Relaxed structures: amorphous Al0.5Y0.5O1.29N0.14 on 4H-SiC

The learned potential PET-MAD made the insulator by melting and quenching. DFT then relaxed each cell, the stacks only partly.

A periodic stack with two interfaces, and hydrogen caps where the channel is cut (Al22C120H24N8O66Si120Y22), relaxed in r2SCAN:
382
Lattice="9.2284 5.328 0 -9.2284 5.328 0 0 0 45.6116" pbc="T T T"
Si -1.542 2.659 0.046
Si -3.072 5.313 0.043
Si 3.087 5.311 -0.003
Si -4.593 7.957 0.02
Si -1.505 7.986 0.039
Si 4.624 7.974 0.016
Si 0.013 10.621 0.001
C 1.521 4.44 0.535
C 0.01 1.769 0.6
C -4.611 4.428 0.62
C -1.532 4.441 0.631
C 4.617 4.412 0.62
C -6.149 7.093 0.571
C -3.055 7.091 0.647
C 0.027 7.099 0.594
C 3.077 7.086 0.625
C 6.165 7.09 0.638
C -1.53 9.754 0.645
C 1.551 9.752 0.627
Si 0.004 1.774 2.5
Si -7.684 4.436 2.505
Si -4.616 4.436 2.508
Si -1.537 4.441 2.522
Si 1.533 4.44 2.481
Si 4.615 4.432 2.511
Si 7.691 4.439 2.518
Si -6.154 7.101 2.489
Si -3.074 7.102 2.528
Si 0.009 7.103 2.504
Si 3.073 7.101 2.51
Si 6.156 7.098 2.518
C -1.538 0.888 3.142
C 1.538 0.888 3.142
C -6.152 3.552 3.142
C -3.076 3.552 3.142
C 0 3.552 3.142
C 3.076 3.552 3.142
C 6.152 3.552 3.142
C -4.614 6.216 3.142
C -1.538 6.216 3.142
C 1.538 6.216 3.142
C 4.614 6.216 3.142
C 0 8.88 3.142
Si -1.538 0.888 5.036
Si 1.538 0.888 5.036
Si -6.152 3.552 5.036
Si -3.076 3.552 5.036
Si 0 3.552 5.036
Si 3.076 3.552 5.036
Si 6.152 3.552 5.036
Si -4.614 6.216 5.036
Si -1.538 6.216 5.036
Si 1.538 6.216 5.036
Si 4.614 6.216 5.036
Si 0 8.88 5.036
C -3.076 1.776 5.666
C 0 1.776 5.666
C 3.076 1.776 5.666
C -7.69 4.44 5.666
C -4.614 4.44 5.666
C -1.538 4.44 5.666
C 1.538 4.44 5.666
C 4.614 4.44 5.666
C 7.69 4.44 5.666
C -3.076 7.104 5.666
C 0 7.104 5.666
C 3.076 7.104 5.666
Si -3.076 1.776 7.554
Si 0 1.776 7.554
Si 3.076 1.776 7.554
Si -7.69 4.44 7.554
Si -4.614 4.44 7.554
Si -1.538 4.44 7.554
Si 1.538 4.44 7.554
Si 4.614 4.44 7.554
Si 7.69 4.44 7.554
Si -3.076 7.104 7.554
Si 0 7.104 7.554
Si 3.076 7.104 7.554
C 0 0 8.178
C -4.614 2.664 8.178
C -1.538 2.664 8.178
C 1.538 2.664 8.178
C 4.614 2.664 8.178
C -6.152 5.328 8.178
C -3.076 5.328 8.178
C 0 5.328 8.178
C 3.076 5.328 8.178
C 6.152 5.328 8.178
C -1.538 7.992 8.178
C 1.538 7.992 8.178
Si 0 0 10.071
Si -4.614 2.664 10.071
Si -1.538 2.664 10.071
Si 1.538 2.664 10.071
Si 4.614 2.664 10.071
Si -6.152 5.328 10.071
Si -3.076 5.328 10.071
Si 0 5.328 10.071
Si 3.076 5.328 10.071
Si 6.152 5.328 10.071
Si -1.538 7.992 10.071
Si 1.538 7.992 10.071
C -3.076 1.776 10.702
C 0 1.776 10.702
C 3.076 1.776 10.702
C -7.69 4.44 10.702
C -4.614 4.44 10.702
C -1.538 4.44 10.702
C 1.538 4.44 10.702
C 4.614 4.44 10.702
C 7.69 4.44 10.702
C -3.076 7.104 10.702
C 0 7.104 10.702
C 3.076 7.104 10.702
H -3.076 1.776 11.772
H 0 1.776 11.772
H 3.076 1.776 11.772
H -7.69 4.44 11.772
H -4.614 4.44 11.772
H -1.538 4.44 11.772
H 1.538 4.44 11.772
H 4.614 4.44 11.772
H 7.69 4.44 11.772
H -3.076 7.104 11.772
H 0 7.104 11.772
H 3.076 7.104 11.772
H -3.076 1.776 15.632
H 0 1.776 15.632
H 3.076 1.776 15.632
H -7.69 4.44 15.632
H -4.614 4.44 15.632
H -1.538 4.44 15.632
H 1.538 4.44 15.632
H 4.614 4.44 15.632
H 7.69 4.44 15.632
H -3.076 7.104 15.632
H 0 7.104 15.632
H 3.076 7.104 15.632
C -3.076 1.776 16.702
C 0 1.776 16.702
C 3.076 1.776 16.702
C -7.69 4.44 16.702
C -4.614 4.44 16.702
C -1.538 4.44 16.702
C 1.538 4.44 16.702
C 4.614 4.44 16.702
C 7.69 4.44 16.702
C -3.076 7.104 16.702
C 0 7.104 16.702
C 3.076 7.104 16.702
Si 0 0 17.333
Si -4.614 2.664 17.333
Si -1.538 2.664 17.333
Si 1.538 2.664 17.333
Si 4.614 2.664 17.333
Si -6.152 5.328 17.333
Si -3.076 5.328 17.333
Si 0 5.328 17.333
Si 3.076 5.328 17.333
Si 6.152 5.328 17.333
Si -1.538 7.992 17.333
Si 1.538 7.992 17.333
C 0 0 19.227
C -4.614 2.664 19.227
C -1.538 2.664 19.227
C 1.538 2.664 19.227
C 4.614 2.664 19.227
C -6.152 5.328 19.227
C -3.076 5.328 19.227
C 0 5.328 19.227
C 3.076 5.328 19.227
C 6.152 5.328 19.227
C -1.538 7.992 19.227
C 1.538 7.992 19.227
Si -3.076 1.776 19.85
Si 0 1.776 19.85
Si 3.076 1.776 19.85
Si -7.69 4.44 19.85
Si -4.614 4.44 19.85
Si -1.538 4.44 19.85
Si 1.538 4.44 19.85
Si 4.614 4.44 19.85
Si 7.69 4.44 19.85
Si -3.076 7.104 19.85
Si 0 7.104 19.85
Si 3.076 7.104 19.85
C -3.076 1.776 21.738
C 0 1.776 21.738
C 3.076 1.776 21.738
C -7.69 4.44 21.738
C -4.614 4.44 21.738
C -1.538 4.44 21.738
C 1.538 4.44 21.738
C 4.614 4.44 21.738
C 7.69 4.44 21.738
C -3.076 7.104 21.738
C 0 7.104 21.738
C 3.076 7.104 21.738
Si -1.538 0.888 22.369
Si 1.538 0.888 22.369
Si -6.152 3.552 22.369
Si -3.076 3.552 22.369
Si 0 3.552 22.369
Si 3.076 3.552 22.369
Si 6.152 3.552 22.369
Si -4.614 6.216 22.369
Si -1.538 6.216 22.369
Si 1.538 6.216 22.369
Si 4.614 6.216 22.369
Si 0 8.88 22.369
C -1.538 0.888 24.262
C 1.538 0.888 24.262
C -6.152 3.552 24.262
C -3.076 3.552 24.262
C 0 3.552 24.262
C 3.076 3.552 24.262
C 6.152 3.552 24.262
C -4.614 6.216 24.262
C -1.538 6.216 24.262
C 1.538 6.216 24.262
C 4.614 6.216 24.262
C 0 8.88 24.262
Si 0.003 1.78 24.914
Si 3.069 1.772 24.878
Si -4.615 4.438 24.905
Si -1.552 4.432 24.914
Si 1.536 4.44 24.884
Si 4.609 4.442 24.868
Si -3.078 7.114 24.897
Si -0.001 7.112 24.914
Si 3.073 7.112 24.898
Si 6.152 7.102 24.881
Si -1.522 9.764 24.906
Si 1.531 9.764 24.903
C 3.055 1.77 26.747
C 4.589 4.454 26.737
C 0.009 1.804 26.831
C -4.626 4.44 26.815
C -1.591 4.428 26.839
C 1.524 4.458 26.762
C -3.098 7.15 26.803
C -0.014 7.116 26.829
C 3.067 7.133 26.802
C 6.147 7.081 26.751
C -1.497 9.769 26.8
C 1.523 9.767 26.79
Si 4.551 2.691 27.339
Si 6.163 5.295 27.338
Si 3.061 5.357 27.35
Si -1.57 2.602 27.449
Si 1.564 2.7 27.43
Si -6.183 5.332 27.398
Si -0.029 5.321 27.381
Si -3.133 5.391 27.429
Si 4.64 7.967 27.413
Si 0.034 0.04 27.474
Si -1.551 8.009 27.479
Si 1.53 8.012 27.468
O 6.205 5.172 28.932
O 4.375 2.785 28.99
O -6.252 5.313 29.024
O -0.092 5.28 29.006
O 3.027 5.356 29.006
O 0.179 0.126 29.119
O -1.689 2.467 29.103
O 1.781 2.796 29.065
O -3.19 5.582 29.086
O 4.724 7.888 29.068
O -1.599 8.004 29.157
O 1.551 8.024 29.154
Al 3.331 3.921 29.987
Y -1.819 4.308 30.137
Y -5.787 3.702 30.407
Y 1.346 6.079 30.475
Y 5.899 6.395 30.506
Y -3.418 7.543 30.487
Y -0.243 9.212 30.538
Y 1.859 1.259 30.649
O 4.826 4.305 31.037
O -5.165 6.108 31.313
N 2.239 4.116 31.477
O -7.597 4.53 31.606
O -0.407 4.898 31.576
O -3.413 3.589 31.731
O 7.545 5.018 31.735
O 3.102 7.089 31.665
O 0.215 7.45 31.997
Al -4.115 5.203 32.402
O 0.607 2.069 32.495
Al 0.727 3.834 32.48
N -2.666 6.354 32.501
Y 3.762 5.037 32.857
Al -0.768 6.218 32.879
O 5.61 6.483 33.009
Al 6.748 5.147 33.262
Y 1.987 8.284 33.28
Al -3.713 2.868 33.591
N -5.092 4.17 33.623
O 5.714 3.794 33.748
N 0.287 4.993 33.929
Al -2.99 7.442 33.962
Y 0.742 0.933 34.343
O -1.28 7.46 34.447
O 2.662 6.64 34.645
O 2.901 3.838 34.685
O 7.763 5.411 34.722
Al 1.735 5.196 34.993
O 0.774 9.291 34.955
O -4.177 6.71 35.079
N -2.746 2.99 35.169
Al -5.299 5.079 35.198
O -6.58 6.322 35.292
Al -0.912 8.968 35.355
Al 3.636 2.444 35.523
Y -1.128 4.478 35.664
Al -1.694 1.619 35.835
N -0.004 2.385 35.908
O -5.474 3.953 36.525
O 1.217 5.353 36.677
O -1.917 8.766 36.758
Y 2.574 7.41 36.95
O 3.589 2.952 37.205
O 4.358 6.519 37.333
Y 1.384 3.272 37.416
O 7.107 6.342 37.414
Y 5.505 4.615 37.526
Y -3.705 3.278 37.67
O -1.742 4.901 37.753
Y -1.576 7.276 38.573
Y -0.495 0.622 38.949
O -3.593 7.905 39.022
O -0.145 9.005 38.964
O 0.261 2.735 39.075
O -4.367 4.884 39.124
O 2.482 7.835 39.265
O -7.482 5.568 39.362
Y -5.498 6.646 39.5
O 5.82 5.077 39.59
O -3.354 2.724 39.793
Al 1.41 9.201 39.784
Y -1.176 4.159 39.992
O -0.846 6.313 40.361
Al 5.342 3.589 40.452
Al 6.088 6.508 40.555
O 3.606 3.359 40.796
Al -4.167 4.275 40.808
Al 3.109 7.2 40.834
O -1.423 1.099 40.907
O -4.675 5.955 41.452
O 4.591 6.308 41.531
O -5.599 3.421 41.552
O 1.835 6.271 41.569
O -2.688 8.577 41.638
O 1.095 9.132 41.556
O -2.61 4.259 41.674
O -0.077 3.723 41.903
Y -0.085 7.324 42.218
Y 2.083 4.213 42.273
Y -0.213 1.546 42.7
Al 2.418 9.252 42.838
Al -1.553 4.344 43.07
Al -4.575 6.075 43.177
Al 4.668 6.225 43.309
Al -2.935 8.862 43.293
N -6.074 5.266 43.834
O 1.51 2.678 43.872
N 6.088 5.241 43.877
O 3.215 5.317 43.934
O -0.273 5.42 43.881
O -4.378 7.806 43.919
O 1.586 8.051 43.917
O -1.536 2.796 43.995
O -3.052 5.329 43.972
O 4.604 7.808 44.01
O -1.544 8.015 43.995
O 0.022 10.6 44.003
Si 1.542 2.647 45.519
Si -6.162 5.297 45.536
Si -0.035 5.348 45.55
Si 6.176 5.313 45.592
Si 1.565 7.997 45.573

A periodic stack with two interfaces, and hydrogen caps where the channel is cut (Al22C120H24N8O66Si120Y22), relaxed in r2SCAN:
382
Lattice="9.2284 5.328 0 -9.2284 5.328 0 0 0 45.8276" pbc="T T T"
Si -1.529 2.627 0
Si 1.555 2.676 0.001
Si 0.008 10.605 0.001
Si -3.047 5.284 0.066
Si -0.035 5.295 0.067
Si -1.578 7.976 0.064
C 0.015 1.743 0.587
C 4.611 4.445 0.562
C 7.664 4.446 0.615
C -6.15 7.102 0.598
C -3.088 7.068 0.637
C -0.013 7.089 0.62
C 3.058 7.096 0.562
C 6.133 7.104 0.576
C 1.552 9.747 0.61
C -4.607 4.43 0.653
C -1.536 4.397 0.677
C 1.522 4.435 0.662
Si 0.005 1.767 2.502
Si 3.077 1.776 2.497
Si -4.613 4.437 2.525
Si -1.538 4.43 2.542
Si 1.538 4.438 2.53
Si 4.616 4.442 2.48
Si 7.681 4.446 2.506
Si -3.081 7.096 2.52
Si 0.001 7.101 2.516
Si 3.072 7.104 2.492
Si 6.147 7.102 2.493
Si 1.542 9.763 2.504
C -1.538 0.888 3.142
C 1.538 0.888 3.142
C -6.152 3.552 3.142
C -3.076 3.552 3.142
C 0 3.552 3.142
C 3.076 3.552 3.142
C 6.152 3.552 3.142
C -4.614 6.216 3.142
C -1.538 6.216 3.142
C 1.538 6.216 3.142
C 4.614 6.216 3.142
C 0 8.88 3.142
Si -1.538 0.888 5.036
Si 1.538 0.888 5.036
Si -6.152 3.552 5.036
Si -3.076 3.552 5.036
Si 0 3.552 5.036
Si 3.076 3.552 5.036
Si 6.152 3.552 5.036
Si -4.614 6.216 5.036
Si -1.538 6.216 5.036
Si 1.538 6.216 5.036
Si 4.614 6.216 5.036
Si 0 8.88 5.036
C -3.076 1.776 5.666
C 0 1.776 5.666
C 3.076 1.776 5.666
C -7.69 4.44 5.666
C -4.614 4.44 5.666
C -1.538 4.44 5.666
C 1.538 4.44 5.666
C 4.614 4.44 5.666
C 7.69 4.44 5.666
C -3.076 7.104 5.666
C 0 7.104 5.666
C 3.076 7.104 5.666
Si -3.076 1.776 7.554
Si 0 1.776 7.554
Si 3.076 1.776 7.554
Si -7.69 4.44 7.554
Si -4.614 4.44 7.554
Si -1.538 4.44 7.554
Si 1.538 4.44 7.554
Si 4.614 4.44 7.554
Si 7.69 4.44 7.554
Si -3.076 7.104 7.554
Si 0 7.104 7.554
Si 3.076 7.104 7.554
C 0 0 8.178
C -4.614 2.664 8.178
C -1.538 2.664 8.178
C 1.538 2.664 8.178
C 4.614 2.664 8.178
C -6.152 5.328 8.178
C -3.076 5.328 8.178
C 0 5.328 8.178
C 3.076 5.328 8.178
C 6.152 5.328 8.178
C -1.538 7.992 8.178
C 1.538 7.992 8.178
Si 0 0 10.071
Si -4.614 2.664 10.071
Si -1.538 2.664 10.071
Si 1.538 2.664 10.071
Si 4.614 2.664 10.071
Si -6.152 5.328 10.071
Si -3.076 5.328 10.071
Si 0 5.328 10.071
Si 3.076 5.328 10.071
Si 6.152 5.328 10.071
Si -1.538 7.992 10.071
Si 1.538 7.992 10.071
C -3.076 1.776 10.702
C 0 1.776 10.702
C 3.076 1.776 10.702
C -7.69 4.44 10.702
C -4.614 4.44 10.702
C -1.538 4.44 10.702
C 1.538 4.44 10.702
C 4.614 4.44 10.702
C 7.69 4.44 10.702
C -3.076 7.104 10.702
C 0 7.104 10.702
C 3.076 7.104 10.702
H -3.076 1.776 11.772
H 0 1.776 11.772
H 3.076 1.776 11.772
H -7.69 4.44 11.772
H -4.614 4.44 11.772
H -1.538 4.44 11.772
H 1.538 4.44 11.772
H 4.614 4.44 11.772
H 7.69 4.44 11.772
H -3.076 7.104 11.772
H 0 7.104 11.772
H 3.076 7.104 11.772
H -3.076 1.776 15.632
H 0 1.776 15.632
H 3.076 1.776 15.632
H -7.69 4.44 15.632
H -4.614 4.44 15.632
H -1.538 4.44 15.632
H 1.538 4.44 15.632
H 4.614 4.44 15.632
H 7.69 4.44 15.632
H -3.076 7.104 15.632
H 0 7.104 15.632
H 3.076 7.104 15.632
C -3.076 1.776 16.702
C 0 1.776 16.702
C 3.076 1.776 16.702
C -7.69 4.44 16.702
C -4.614 4.44 16.702
C -1.538 4.44 16.702
C 1.538 4.44 16.702
C 4.614 4.44 16.702
C 7.69 4.44 16.702
C -3.076 7.104 16.702
C 0 7.104 16.702
C 3.076 7.104 16.702
Si 0 0 17.333
Si -4.614 2.664 17.333
Si -1.538 2.664 17.333
Si 1.538 2.664 17.333
Si 4.614 2.664 17.333
Si -6.152 5.328 17.333
Si -3.076 5.328 17.333
Si 0 5.328 17.333
Si 3.076 5.328 17.333
Si 6.152 5.328 17.333
Si -1.538 7.992 17.333
Si 1.538 7.992 17.333
C 0 0 19.227
C -4.614 2.664 19.227
C -1.538 2.664 19.227
C 1.538 2.664 19.227
C 4.614 2.664 19.227
C -6.152 5.328 19.227
C -3.076 5.328 19.227
C 0 5.328 19.227
C 3.076 5.328 19.227
C 6.152 5.328 19.227
C -1.538 7.992 19.227
C 1.538 7.992 19.227
Si -3.076 1.776 19.85
Si 0 1.776 19.85
Si 3.076 1.776 19.85
Si -7.69 4.44 19.85
Si -4.614 4.44 19.85
Si -1.538 4.44 19.85
Si 1.538 4.44 19.85
Si 4.614 4.44 19.85
Si 7.69 4.44 19.85
Si -3.076 7.104 19.85
Si 0 7.104 19.85
Si 3.076 7.104 19.85
C -3.076 1.776 21.738
C 0 1.776 21.738
C 3.076 1.776 21.738
C -7.69 4.44 21.738
C -4.614 4.44 21.738
C -1.538 4.44 21.738
C 1.538 4.44 21.738
C 4.614 4.44 21.738
C 7.69 4.44 21.738
C -3.076 7.104 21.738
C 0 7.104 21.738
C 3.076 7.104 21.738
Si -1.538 0.888 22.368
Si 1.538 0.888 22.368
Si -6.152 3.552 22.368
Si -3.076 3.552 22.368
Si 0 3.552 22.368
Si 3.076 3.552 22.368
Si 6.152 3.552 22.368
Si -4.614 6.216 22.368
Si -1.538 6.216 22.368
Si 1.538 6.216 22.368
Si 4.614 6.216 22.368
Si 0 8.88 22.368
C -1.538 0.888 24.262
C 1.538 0.888 24.262
C -6.152 3.552 24.262
C -3.076 3.552 24.262
C 0 3.552 24.262
C 3.076 3.552 24.262
C 6.152 3.552 24.262
C -4.614 6.216 24.262
C -1.538 6.216 24.262
C 1.538 6.216 24.262
C 4.614 6.216 24.262
C 0 8.88 24.262
Si -3.074 1.785 24.918
Si 0 1.784 24.922
Si -7.686 4.449 24.872
Si -4.616 4.435 24.912
Si -1.536 4.433 24.92
Si 1.537 4.437 24.902
Si 4.61 4.441 24.878
Si -6.148 7.104 24.897
Si -3.074 7.103 24.888
Si -0.005 7.104 24.879
Si 3.082 7.102 24.879
Si -1.536 9.768 24.885
C -7.681 4.465 26.738
C -3.075 1.793 26.823
C 0.01 1.797 26.843
C 3.098 1.788 26.789
C -4.619 4.434 26.821
C -1.531 4.44 26.82
C 1.538 4.442 26.8
C 7.692 4.45 26.782
C 4.61 4.454 26.767
C -3.064 7.112 26.782
C 0 7.119 26.756
C 3.08 7.106 26.761
Si 1.541 8.009 27.283
Si 0.008 0.008 27.36
Si 1.572 2.669 27.444
Si 4.631 2.684 27.388
Si -3.071 5.321 27.382
Si 3.062 5.347 27.376
Si 6.153 5.344 27.357
Si 0.004 5.359 27.439
Si -1.512 8 27.412
Si -6.151 5.345 27.471
Si 4.597 7.983 27.473
Si -1.541 2.671 27.582
O 1.582 8.148 28.912
O 6.064 5.245 29.017
O 0.085 5.434 29.044
O 0.035 10.529 29.027
O 1.746 2.68 29.114
O -3.112 5.434 29.054
O 3.187 5.373 29.05
O -1.601 7.937 29.061
O 4.51 7.954 29.122
N 4.676 2.732 29.186
N -6.29 5.425 29.187
N -1.566 2.65 29.296
Al 4.599 4.557 29.74
Al -2.995 7.08 29.715
Al 1.498 9.774 29.703
Al -6.062 7.108 29.889
Y 0.213 3.839 30.437
Y -3.228 3.603 30.479
Y 7.681 5.816 30.517
Y 2.69 7.2 30.544
O 1.251 9.027 31.24
O 4.631 5.03 31.432
O -2.692 6.966 31.414
O -5.711 7.222 31.591
O 1.166 6.212 31.734
Y -0.536 7.726 31.691
O -2.833 1.729 31.905
O -1.503 4.103 31.897
O -0.141 1.53 31.963
O -1.898 9.548 32.034
O 1.644 3.603 32.071
O 4.058 7.987 32.182
Y -3.93 8.364 32.539
Al -1.425 2.533 32.668
Al 4.824 6.352 32.755
Al 1.796 5.059 32.934
Y 1.836 1.714 33.061
Al -5.217 3.763 33.572
O -5.957 5.371 33.612
O 3.292 5.695 33.611
O -0.55 7.851 33.834
Y 7.83 4.665 34.198
O -3.632 3.813 34.29
O 0.651 5.047 34.287
O -1.316 2.589 34.386
O 5.684 6.246 34.362
O 5.922 3.451 34.557
Y -1.639 4.96 34.812
O -8.516 5.343 34.861
O 2.867 8.537 34.863
O 2.434 2.994 34.957
Y 1.189 7.117 34.979
Al -2.932 2.389 35.144
Al -6.861 4.885 35.051
Al 1.186 4.073 35.913
Y 4.27 4.918 35.871
O 7.468 5.03 36.377
O -2.859 5.881 36.358
Al 2.938 2.145 36.532
O -0.445 4.415 36.456
O 2.146 5.542 36.483
O -6.291 5.671 36.503
O -0.062 7.588 36.649
Y -2.436 7.994 36.718
N -2.923 2.672 36.924
N 4.44 2.961 37.079
O 1.301 2.564 37.17
Y 0.426 0.316 37.287
Y -4.308 4.612 37.472
Al 6.697 6.222 37.532
Y -0.996 3.416 38.249
N 5.041 5.657 38.157
Y 1.17 7.064 38.265
O 3.407 8.342 38.276
N -1.088 1.188 38.651
O -2.362 8.618 38.884
N 0.886 9.369 38.92
Y 4.787 3.672 39.086
O -3.002 4.018 39.422
O 0.189 5.289 39.377
O -5.501 5.524 39.379
Al -6.618 4.099 39.52
Y 4.916 7.347 39.579
Y -0.967 9.946 40.031
O 3.101 8.292 40.852
Al -5.534 6.4 40.954
Al -3.011 4.611 41.051
Al 0.064 5.155 41.088
O -4.637 7.942 41.093
O -7.194 6.292 41.404
O -1.592 5.431 41.725
O 4.984 6.238 41.689
O -1.411 0.833 41.795
O -4.435 5.287 41.859
O -0.94 8.739 41.909
O 1.497 5.678 41.971
O -2.869 3.265 42.233
O 0.096 3.655 42.17
Y 3.086 7.037 42.579
Y 0.482 1.465 42.654
Al 6.426 6.77 42.658
Y -3.226 8.722 42.674
Al -1.495 4.199 43.201
Al 1.355 4.488 43.357
Al -0.167 8.761 43.439
Al -4.521 4.553 43.458
O -4.734 2.834 44.128
O 6.156 5.465 44.051
O 1.339 7.999 44.1
O -1.485 2.619 44.177
O 1.543 2.856 44.189
O -2.962 5.045 44.233
O -0.134 5.104 44.242
O -5.942 5.262 44.202
O 2.791 5.292 44.174
O -4.467 7.994 44.175
O 0.045 10.42 44.175
O -1.567 8.04 44.26
Si 6.141 5.348 45.717
Si -4.639 2.68 45.805
Si -6.13 5.323 45.812
Si 3.039 5.301 45.807
Si -4.604 7.978 45.773
Si 1.508 7.981 45.775
